Relaxed structures: Fm-3m LaTe(100) on Fm-3m TiN(100)

4 cells of LaTe(100) on 9 of TiN(100), with [01-1] along [011]; the film is strained by −1.8% and −1.8% in the plane and +0.7% along its normal. The learned potential PET-MAD placed the film on the substrate, for up to three pairs of terminations. DFT then relaxed up to 6 Å on each side of the interface, with the rest of the substrate held and the rest of the film rigid, and the same atoms of each slab alone.

The strained slab of Fm-3m LaTe(100) alone (16 La and 16 Te atoms), relaxed in r2SCAN+rVV10:
32
Lattice="8.9787 0 0 0 8.9787 0 0 0 24" pbc="T T F"
Te 2.892 0.766 6.896
Te 7.381 0.766 6.896
Te 2.892 5.256 6.896
Te 7.381 5.256 6.896
La 0.648 3.011 7.421
La 5.137 3.011 7.421
La 0.648 7.501 7.421
La 5.137 7.501 7.421
La 2.89 0.765 10.26
La 7.38 0.765 10.26
La 2.89 5.254 10.26
La 7.38 5.254 10.26
Te 0.646 3.009 10.522
Te 5.135 3.009 10.522
Te 0.646 7.499 10.522
Te 5.135 7.499 10.522
Te 2.891 0.766 13.538
Te 7.381 0.766 13.538
Te 2.891 5.256 13.538
Te 7.381 5.256 13.538
La 0.645 3.01 13.723
La 5.135 3.01 13.723
La 0.645 7.5 13.723
La 5.135 7.5 13.723
La 2.894 0.769 16.632
La 7.384 0.769 16.632
La 2.894 5.259 16.632
La 7.384 5.259 16.632
Te 0.649 3.013 17.08
Te 5.139 3.013 17.08
Te 0.649 7.502 17.08
Te 5.139 7.502 17.08
